Relaxed surfaces of SiNi3Ge2 (Pmmn)

Miller indices refer to the conventional cell with roughly a = 3.4 Å, b = 3.1 Å, c = 14.5 Å. A slab's termination, or an adsorbate's site, needn't be the most stable one. Unless it was free, the lattice is the bulk crystal's, which may come from another functional.

A (110) slab (16 Ge, 24 Ni and 8 Si atoms), relaxed in r2SCAN:
48
Lattice="4.5711 0 0 0 14.2724 0 0 0 20.829" pbc="T T F"
Ge 0.105 3.9 6.841
Ge 2.391 5.541 6.849
Ge 0.105 8.732 6.849
Ge 2.391 10.373 6.841
Ni 0.105 6.368 7.017
Ni 2.391 7.904 7.017
Si 2.39 0.748 7.089
Ni 0.105 1.55 7.139
Ni 2.39 3.026 7.075
Ni 0.105 11.246 7.075
Ni 2.39 12.723 7.139
Si 0.105 13.525 7.089
Ge 2.392 3.961 9.218
Ge 0.106 5.523 9.205
Ge 2.392 8.75 9.205
Ge 0.106 10.311 9.218
Si 0.105 0.745 9.264
Ni 0.106 3.083 9.311
Ni 2.391 6.368 9.289
Ni 0.106 7.904 9.289
Ni 2.391 11.189 9.311
Si 2.391 13.528 9.264
Ni 2.391 1.552 9.356
Ni 0.105 12.72 9.356
Ni 0.111 1.552 11.473
Ni 2.396 3.083 11.518
Ni 0.11 6.368 11.54
Ni 2.396 7.904 11.54
Ni 0.11 11.189 11.518
Ni 2.396 12.72 11.473
Si 2.396 0.745 11.565
Ge 0.11 3.961 11.611
Ge 2.396 5.523 11.624
Ge 0.11 8.75 11.624
Ge 2.396 10.311 11.611
Si 0.111 13.528 11.565
Si 0.111 0.748 13.74
Ni 2.397 1.55 13.69
Ni 0.111 12.723 13.69
Si 2.397 13.525 13.74
Ni 0.111 3.026 13.754
Ni 2.396 6.368 13.812
Ni 0.111 7.904 13.812
Ni 2.397 11.246 13.754
Ge 2.396 3.9 13.988
Ge 0.111 5.541 13.98
Ge 2.397 8.732 13.98
Ge 0.111 10.373 13.988

A (110) slab with H added as an adsorbate (32 Ge, 1 H, 48 Ni and 16 Si atoms), relaxed in r2SCAN with the first 48 atoms held:
97
Lattice="9.1422 0 0 0 14.2724 0 0 0 20.829" pbc="T T F"
Ge 0.105 3.9 5.591
Ge 4.676 3.9 5.591
Ge 2.391 5.541 5.599
Ge 6.962 5.541 5.599
Ge 0.105 8.732 5.599
Ge 4.676 8.732 5.599
Ge 2.391 10.373 5.591
Ge 6.962 10.373 5.591
Si 2.39 0.748 5.839
Si 6.961 0.748 5.839
Ni 2.39 3.026 5.825
Ni 6.962 3.026 5.825
Ni 0.105 6.368 5.767
Ni 4.676 6.368 5.767
Ni 2.391 7.904 5.767
Ni 6.962 7.904 5.767
Ni 0.105 11.246 5.825
Ni 4.676 11.246 5.825
Si 0.105 13.525 5.839
Si 4.676 13.525 5.839
Ni 0.105 1.55 5.889
Ni 4.676 1.55 5.889
Ni 2.39 12.723 5.889
Ni 6.961 12.723 5.889
Si 0.105 0.745 8.014
Si 4.677 0.745 8.014
Ge 2.392 3.961 7.968
Ge 6.963 3.961 7.968
Ge 0.106 5.523 7.955
Ge 4.677 5.523 7.955
Ni 2.391 6.368 8.039
Ni 6.962 6.368 8.039
Ni 0.106 7.904 8.039
Ni 4.677 7.904 8.039
Ge 2.392 8.75 7.955
Ge 6.963 8.75 7.955
Ge 0.106 10.311 7.968
Ge 4.677 10.311 7.968
Si 2.391 13.528 8.014
Si 6.962 13.528 8.014
Ni 2.391 1.552 8.106
Ni 6.962 1.552 8.106
Ni 0.106 3.083 8.061
Ni 4.677 3.083 8.061
Ni 2.391 11.189 8.061
Ni 6.962 11.189 8.061
Ni 0.105 12.72 8.106
Ni 4.676 12.72 8.106
Ni 0.119 1.548 10.229
Ni 4.681 1.547 10.223
Ni 2.397 12.717 10.227
Ni 6.974 12.719 10.216
Si 6.967 0.741 10.304
Si 2.406 0.751 10.275
Ni 2.394 3.081 10.264
Ni 6.967 3.076 10.261
Ge 0.107 3.961 10.35
Ge 4.679 3.957 10.349
Ni 0.108 6.371 10.283
Ni 4.678 6.363 10.277
Ni 2.393 7.912 10.31
Ni 6.963 7.9 10.289
Ge 4.678 8.74 10.342
Ge 6.97 10.308 10.344
Ni 0.105 11.192 10.252
Ni 4.68 11.197 10.278
Si 0.099 13.532 10.291
Si 4.683 13.521 10.321
Ge 2.392 5.525 10.367
Ge 6.965 5.518 10.361
Ge 0.107 8.752 10.362
Ge 2.393 10.319 10.366
Ni 2.382 1.536 12.42
Ni 6.944 1.548 12.429
Ni 0.066 12.715 12.411
Si 2.276 13.552 12.417
Si 0.056 0.749 12.489
Si 4.67 0.744 12.482
Ni 0.106 3.019 12.491
Ni 4.672 3.019 12.49
Ni 6.978 6.357 12.548
Ni 0.137 7.896 12.543
Ni 4.699 7.877 12.527
Ni 6.973 11.246 12.493
Ni 2.422 11.29 12.546
Ni 4.658 12.698 12.482
Si 6.927 13.52 12.487
Ni 2.406 6.362 12.555
Ge 2.393 3.888 12.724
Ge 6.964 3.895 12.723
Ge 0.119 5.533 12.713
Ge 4.686 5.526 12.717
Ge 2.416 8.724 12.747
Ge 7.001 8.71 12.725
Ge 4.744 10.319 12.652
Ge 0.114 10.37 12.727
H 3.238 12.388 13.467

A (110) slab with H added as an adsorbate (32 Ge, 1 H, 48 Ni and 16 Si atoms), relaxed in r2SCAN with the first 48 atoms held:
97
Lattice="9.1422 0 0 0 14.2724 0 0 0 20.829" pbc="T T F"
Ge 0.105 3.9 5.591
Ge 4.676 3.9 5.591
Ge 2.391 5.541 5.599
Ge 6.962 5.541 5.599
Ge 0.105 8.732 5.599
Ge 4.676 8.732 5.599
Ge 2.391 10.373 5.591
Ge 6.962 10.373 5.591
Si 2.39 0.748 5.839
Si 6.961 0.748 5.839
Ni 2.39 3.026 5.825
Ni 6.962 3.026 5.825
Ni 0.105 6.368 5.767
Ni 4.676 6.368 5.767
Ni 2.391 7.904 5.767
Ni 6.962 7.904 5.767
Ni 0.105 11.246 5.825
Ni 4.676 11.246 5.825
Si 0.105 13.525 5.839
Si 4.676 13.525 5.839
Ni 0.105 1.55 5.889
Ni 4.676 1.55 5.889
Ni 2.39 12.723 5.889
Ni 6.961 12.723 5.889
Si 0.105 0.745 8.014
Si 4.677 0.745 8.014
Ge 2.392 3.961 7.968
Ge 6.963 3.961 7.968
Ge 0.106 5.523 7.955
Ge 4.677 5.523 7.955
Ni 2.391 6.368 8.039
Ni 6.962 6.368 8.039
Ni 0.106 7.904 8.039
Ni 4.677 7.904 8.039
Ge 2.392 8.75 7.955
Ge 6.963 8.75 7.955
Ge 0.106 10.311 7.968
Ge 4.677 10.311 7.968
Si 2.391 13.528 8.014
Si 6.962 13.528 8.014
Ni 2.391 1.552 8.106
Ni 6.962 1.552 8.106
Ni 0.106 3.083 8.061
Ni 4.677 3.083 8.061
Ni 2.391 11.189 8.061
Ni 6.962 11.189 8.061
Ni 0.105 12.72 8.106
Ni 4.676 12.72 8.106
Ni 0.095 1.551 10.225
Ni 4.651 1.552 10.224
Ni 2.374 12.714 10.248
Ni 6.945 12.72 10.223
Si 6.945 0.748 10.303
Si 2.374 0.752 10.28
Ni 2.374 3.079 10.269
Ni 6.945 3.079 10.258
Ni 0.091 6.368 10.281
Ni 4.658 6.368 10.281
Ni 2.375 7.912 10.312
Ni 6.946 7.9 10.285
Ni 0.091 11.191 10.26
Ni 4.658 11.191 10.26
Si 0.08 13.534 10.285
Si 4.667 13.534 10.286
Ge 0.089 3.96 10.351
Ge 4.661 3.961 10.351
Ge 2.375 5.524 10.369
Ge 6.947 5.519 10.362
Ge 0.088 8.747 10.357
Ge 4.664 8.747 10.357
Ge 2.376 10.315 10.362
Ge 6.947 10.311 10.351
Ni 2.369 1.53 12.435
Ni 6.94 1.553 12.427
Ni 0.028 12.713 12.383
Ni 4.709 12.713 12.383
Si 2.369 13.542 12.449
Si 0.07 0.739 12.483
Si 4.669 0.739 12.483
Ni 0.088 3.014 12.49
Ni 4.649 3.014 12.49
Ni 6.94 6.357 12.549
Ni 0.088 7.887 12.538
Ni 4.649 7.887 12.538
Ni 6.94 11.243 12.503
Ni 2.369 11.316 12.549
Si 6.94 13.531 12.485
Ni 2.369 6.362 12.556
Ge 2.37 3.886 12.729
Ge 6.941 3.896 12.725
Ge 0.087 5.529 12.714
Ge 4.652 5.529 12.714
Ge 2.37 8.725 12.747
Ge 6.941 8.711 12.723
Ge 0.056 10.35 12.692
Ge 4.684 10.35 12.691
H 2.372 12.327 13.743

A (110) slab with H added as an adsorbate (32 Ge, 1 H, 48 Ni and 16 Si atoms), relaxed in r2SCAN with the first 48 atoms held:
97
Lattice="9.1422 0 0 0 14.2724 0 0 0 20.829" pbc="T T F"
Ge 0.105 3.9 5.591
Ge 4.676 3.9 5.591
Ge 2.391 5.541 5.599
Ge 6.962 5.541 5.599
Ge 0.105 8.732 5.599
Ge 4.676 8.732 5.599
Ge 2.391 10.373 5.591
Ge 6.962 10.373 5.591
Si 2.39 0.748 5.839
Si 6.961 0.748 5.839
Ni 2.39 3.026 5.825
Ni 6.962 3.026 5.825
Ni 0.105 6.368 5.767
Ni 4.676 6.368 5.767
Ni 2.391 7.904 5.767
Ni 6.962 7.904 5.767
Ni 0.105 11.246 5.825
Ni 4.676 11.246 5.825
Si 0.105 13.525 5.839
Si 4.676 13.525 5.839
Ni 0.105 1.55 5.889
Ni 4.676 1.55 5.889
Ni 2.39 12.723 5.889
Ni 6.961 12.723 5.889
Si 0.105 0.745 8.014
Si 4.677 0.745 8.014
Ge 2.392 3.961 7.968
Ge 6.963 3.961 7.968
Ge 0.106 5.523 7.955
Ge 4.677 5.523 7.955
Ni 2.391 6.368 8.039
Ni 6.962 6.368 8.039
Ni 0.106 7.904 8.039
Ni 4.677 7.904 8.039
Ge 2.392 8.75 7.955
Ge 6.963 8.75 7.955
Ge 0.106 10.311 7.968
Ge 4.677 10.311 7.968
Si 2.391 13.528 8.014
Si 6.962 13.528 8.014
Ni 2.391 1.552 8.106
Ni 6.962 1.552 8.106
Ni 0.106 3.083 8.061
Ni 4.677 3.083 8.061
Ni 2.391 11.189 8.061
Ni 6.962 11.189 8.061
Ni 0.105 12.72 8.106
Ni 4.676 12.72 8.106
Ni 0.114 1.545 10.215
Ni 4.687 1.554 10.217
Ni 2.4 12.726 10.215
Ni 6.97 12.718 10.217
Si 2.401 0.748 10.309
Si 6.971 0.742 10.306
Ni 2.398 3.087 10.281
Ni 6.97 3.079 10.273
Ge 0.112 3.947 10.317
Ge 4.681 3.964 10.349
Ni 0.111 6.372 10.292
Ni 4.686 6.372 10.274
Ni 2.403 7.899 10.291
Ni 6.97 7.9 10.273
Ge 2.4 10.325 10.316
Ge 6.974 10.308 10.349
Ni 0.116 11.185 10.281
Ni 4.685 11.192 10.274
Si 0.114 13.523 10.309
Si 4.686 13.53 10.306
Ge 2.398 5.53 10.385
Ge 6.958 5.518 10.351
Ge 0.116 8.742 10.386
Ge 4.698 8.753 10.35
Ni 2.392 1.549 12.434
Ni 6.966 1.544 12.431
Ni 0.133 12.721 12.434
Ni 4.702 12.727 12.431
Si 0.114 0.743 12.481
Si 4.681 0.746 12.479
Ni 0.1 3.013 12.474
Ni 4.66 3.019 12.487
Ni 6.95 6.368 12.541
Ni 4.72 7.903 12.541
Ni 2.428 11.258 12.473
Ni 7.009 11.252 12.487
Si 2.411 13.528 12.481
Si 6.986 13.525 12.479
Ge 0.033 5.478 12.62
Ni 2.355 6.425 12.623
Ni 0.173 7.846 12.623
Ge 2.492 8.792 12.62
Ge 2.388 3.902 12.741
Ge 6.917 3.883 12.734
Ge 4.658 5.549 12.725
Ge 7.011 8.723 12.724
Ge 0.139 10.369 12.742
Ge 4.752 10.388 12.735
H 1.261 7.127 13.651

A (110) slab with H added as an adsorbate (32 Ge, 1 H, 48 Ni and 16 Si atoms), relaxed in r2SCAN with the first 48 atoms held:
97
Lattice="9.1422 0 0 0 14.2724 0 0 0 20.829" pbc="T T F"
Ge 0.105 3.9 5.591
Ge 4.676 3.9 5.591
Ge 2.391 5.541 5.599
Ge 6.962 5.541 5.599
Ge 0.105 8.732 5.599
Ge 4.676 8.732 5.599
Ge 2.391 10.373 5.591
Ge 6.962 10.373 5.591
Si 2.39 0.748 5.839
Si 6.961 0.748 5.839
Ni 2.39 3.026 5.825
Ni 6.962 3.026 5.825
Ni 0.105 6.368 5.767
Ni 4.676 6.368 5.767
Ni 2.391 7.904 5.767
Ni 6.962 7.904 5.767
Ni 0.105 11.246 5.825
Ni 4.676 11.246 5.825
Si 0.105 13.525 5.839
Si 4.676 13.525 5.839
Ni 0.105 1.55 5.889
Ni 4.676 1.55 5.889
Ni 2.39 12.723 5.889
Ni 6.961 12.723 5.889
Si 0.105 0.745 8.014
Si 4.677 0.745 8.014
Ge 2.392 3.961 7.968
Ge 6.963 3.961 7.968
Ge 0.106 5.523 7.955
Ge 4.677 5.523 7.955
Ni 2.391 6.368 8.039
Ni 6.962 6.368 8.039
Ni 0.106 7.904 8.039
Ni 4.677 7.904 8.039
Ge 2.392 8.75 7.955
Ge 6.963 8.75 7.955
Ge 0.106 10.311 7.968
Ge 4.677 10.311 7.968
Si 2.391 13.528 8.014
Si 6.962 13.528 8.014
Ni 2.391 1.552 8.106
Ni 6.962 1.552 8.106
Ni 0.106 3.083 8.061
Ni 4.677 3.083 8.061
Ni 2.391 11.189 8.061
Ni 6.962 11.189 8.061
Ni 0.105 12.72 8.106
Ni 4.676 12.72 8.106
Ni 4.68 1.547 10.215
Ni 0.108 1.552 10.226
Ni 2.392 12.716 10.213
Ni 6.967 12.716 10.213
Si 2.39 0.743 10.293
Si 6.969 0.743 10.294
Ni 2.395 3.075 10.263
Ni 6.963 3.075 10.263
Ge 4.679 3.959 10.348
Ni 0.108 6.366 10.285
Ni 4.679 6.367 10.283
Ni 2.388 7.899 10.284
Ni 6.97 7.899 10.284
Ge 2.393 10.306 10.346
Ge 6.965 10.306 10.346
Ni 0.108 11.227 10.338
Ni 4.679 11.185 10.259
Si 0.109 13.542 10.302
Si 4.679 13.523 10.302
Ge 0.108 3.956 10.358
Ge 2.392 5.517 10.361
Ge 6.965 5.517 10.361
Ge 4.679 8.744 10.361
Ge 0.108 8.752 10.362
Ni 2.38 1.53 12.426
Ni 6.978 1.53 12.426
Ni 4.68 12.702 12.425
Si 2.477 13.518 12.45
Si 0.108 0.748 12.515
Si 4.68 0.748 12.476
Ni 0.108 3.02 12.507
Ni 4.679 3.014 12.487
Ni 2.392 6.363 12.545
Ni 6.965 6.363 12.545
Ni 0.109 7.898 12.55
Ni 4.68 7.891 12.545
Ni 2.411 11.245 12.483
Ni 6.949 11.245 12.483
Ni 0.11 12.725 12.502
Si 6.884 13.518 12.451
Ge 2.394 3.888 12.718
Ge 6.964 3.888 12.718
Ge 0.108 5.537 12.722
Ge 4.679 5.53 12.718
Ge 2.396 8.724 12.714
Ge 6.964 8.724 12.714
Ge 0.109 10.364 12.723
Ge 4.68 10.356 12.722
H 0.108 13.525 13.764

A (110) slab with O added as an adsorbate (32 Ge, 48 Ni, 1 O and 16 Si atoms), relaxed in r2SCAN with the first 48 atoms held:
97
Lattice="9.1422 0 0 0 14.2724 0 0 0 20.829" pbc="T T F"
Ge 0.105 3.9 5.591
Ge 4.676 3.9 5.591
Ge 2.391 5.541 5.599
Ge 6.962 5.541 5.599
Ge 0.105 8.732 5.599
Ge 4.676 8.732 5.599
Ge 2.391 10.373 5.591
Ge 6.962 10.373 5.591
Si 2.39 0.748 5.839
Si 6.961 0.748 5.839
Ni 2.39 3.026 5.825
Ni 6.962 3.026 5.825
Ni 0.105 6.368 5.767
Ni 4.676 6.368 5.767
Ni 2.391 7.904 5.767
Ni 6.962 7.904 5.767
Ni 0.105 11.246 5.825
Ni 4.676 11.246 5.825
Si 0.105 13.525 5.839
Si 4.676 13.525 5.839
Ni 0.105 1.55 5.889
Ni 4.676 1.55 5.889
Ni 2.39 12.723 5.889
Ni 6.961 12.723 5.889
Si 0.105 0.745 8.014
Si 4.677 0.745 8.014
Ge 2.392 3.961 7.968
Ge 6.963 3.961 7.968
Ge 0.106 5.523 7.955
Ge 4.677 5.523 7.955
Ni 2.391 6.368 8.039
Ni 6.962 6.368 8.039
Ni 0.106 7.904 8.039
Ni 4.677 7.904 8.039
Ge 2.392 8.75 7.955
Ge 6.963 8.75 7.955
Ge 0.106 10.311 7.968
Ge 4.677 10.311 7.968
Si 2.391 13.528 8.014
Si 6.962 13.528 8.014
Ni 2.391 1.552 8.106
Ni 6.962 1.552 8.106
Ni 0.106 3.083 8.061
Ni 4.677 3.083 8.061
Ni 2.391 11.189 8.061
Ni 6.962 11.189 8.061
Ni 0.105 12.72 8.106
Ni 4.676 12.72 8.106
Ni 4.666 1.549 10.227
Ni 2.415 3.096 10.25
Ni 0.121 11.168 10.218
Ni 6.998 12.719 10.212
Si 2.42 0.744 10.262
Si 6.968 0.753 10.318
Ni 0.162 1.544 10.28
Ni 6.972 3.074 10.283
Ge 0.12 3.962 10.333
Ge 4.691 3.971 10.337
Ni 0.109 6.371 10.265
Ni 4.688 6.378 10.265
Ni 2.389 7.895 10.273
Ni 6.953 7.901 10.277
Ge 2.392 10.303 10.339
Ge 6.965 10.312 10.35
Ni 4.67 11.202 10.293
Ni 2.361 12.733 10.302
Si 0.115 13.542 10.299
Si 4.701 13.517 10.31
Ge 2.401 5.52 10.361
Ge 6.97 5.521 10.358
Ge 0.099 8.745 10.352
Ge 4.671 8.755 10.355
Ni 2.529 1.689 12.331
Ni 9.077 12.592 12.302
Ni 0.058 3.012 12.446
Si 0.005 0.677 12.524
Si 4.747 0.764 12.473
Ni 6.978 1.541 12.481
Ni 4.727 3.052 12.474
Ni 2.376 6.372 12.545
Ni 6.949 6.363 12.546
Ni 0.074 7.884 12.535
Ni 4.656 7.89 12.535
Ni 2.345 11.177 12.509
Ni 6.862 11.216 12.501
Ni 4.614 12.74 12.486
Si 6.926 13.5 12.481
Si 2.426 13.391 12.575
Ge 6.966 3.904 12.745
Ge 0.091 5.531 12.692
Ge 4.671 5.542 12.696
Ge 2.371 8.708 12.718
Ge 6.927 8.715 12.714
Ge 0.042 10.31 12.728
Ge 4.629 10.358 12.738
Ge 2.389 3.954 12.77
O 1.537 0.334 13.38

A (110) slab with O added as an adsorbate (32 Ge, 48 Ni, 1 O and 16 Si atoms), relaxed in r2SCAN with the first 48 atoms held:
97
Lattice="9.1422 0 0 0 14.2724 0 0 0 20.829" pbc="T T F"
Ge 0.105 3.9 5.591
Ge 4.676 3.9 5.591
Ge 2.391 5.541 5.599
Ge 6.962 5.541 5.599
Ge 0.105 8.732 5.599
Ge 4.676 8.732 5.599
Ge 2.391 10.373 5.591
Ge 6.962 10.373 5.591
Si 2.39 0.748 5.839
Si 6.961 0.748 5.839
Ni 2.39 3.026 5.825
Ni 6.962 3.026 5.825
Ni 0.105 6.368 5.767
Ni 4.676 6.368 5.767
Ni 2.391 7.904 5.767
Ni 6.962 7.904 5.767
Ni 0.105 11.246 5.825
Ni 4.676 11.246 5.825
Si 0.105 13.525 5.839
Si 4.676 13.525 5.839
Ni 0.105 1.55 5.889
Ni 4.676 1.55 5.889
Ni 2.39 12.723 5.889
Ni 6.961 12.723 5.889
Si 0.105 0.745 8.014
Si 4.677 0.745 8.014
Ge 2.392 3.961 7.968
Ge 6.963 3.961 7.968
Ge 0.106 5.523 7.955
Ge 4.677 5.523 7.955
Ni 2.391 6.368 8.039
Ni 6.962 6.368 8.039
Ni 0.106 7.904 8.039
Ni 4.677 7.904 8.039
Ge 2.392 8.75 7.955
Ge 6.963 8.75 7.955
Ge 0.106 10.311 7.968
Ge 4.677 10.311 7.968
Si 2.391 13.528 8.014
Si 6.962 13.528 8.014
Ni 2.391 1.552 8.106
Ni 6.962 1.552 8.106
Ni 0.106 3.083 8.061
Ni 4.677 3.083 8.061
Ni 2.391 11.189 8.061
Ni 6.962 11.189 8.061
Ni 0.105 12.72 8.106
Ni 4.676 12.72 8.106
Ni 4.691 1.55 10.21
Ni 6.948 3.086 10.243
Ni 2.383 12.714 10.2
Ni 6.967 12.72 10.237
Si 6.947 0.728 10.255
Ni 0.054 1.549 10.317
Ni 2.372 3.069 10.292
Ge 4.665 3.964 10.342
Ni 0.095 6.368 10.287
Ni 4.664 6.375 10.269
Ni 2.381 7.907 10.273
Ni 6.954 7.903 10.28
Ge 2.382 10.306 10.339
Ni 0.099 11.189 10.258
Ni 4.666 11.191 10.252
Si 0.122 13.528 10.299
Si 4.657 13.526 10.292
Si 2.357 0.761 10.36
Ge 0.088 3.96 10.374
Ge 2.375 5.526 10.351
Ge 6.951 5.523 10.359
Ge 0.095 8.749 10.363
Ge 4.669 8.754 10.355
Ge 6.953 10.311 10.352
Ni 6.831 1.563 12.333
Ni 0.08 12.704 12.419
Ni 4.642 12.701 12.417
Si 2.386 13.482 12.447
Si 4.6 0.734 12.469
Ni 4.658 3.025 12.487
Ni 2.382 6.404 12.527
Ni 6.954 6.382 12.541
Ni 4.665 7.922 12.544
Ni 2.374 11.223 12.485
Ni 6.94 11.239 12.501
Si 6.858 13.506 12.495
Si 8.958 0.652 12.558
Ni 2.431 1.528 12.556
Ni 0.091 3.122 12.553
Ni 0.089 7.904 12.551
Ge 6.913 3.922 12.722
Ge 2.455 3.959 12.686
Ge 0.099 5.558 12.733
Ge 4.672 5.575 12.7
Ge 2.371 8.74 12.72
Ge 6.952 8.736 12.718
Ge 0.088 10.361 12.731
Ge 4.662 10.365 12.726
O 0.668 1.553 13.624
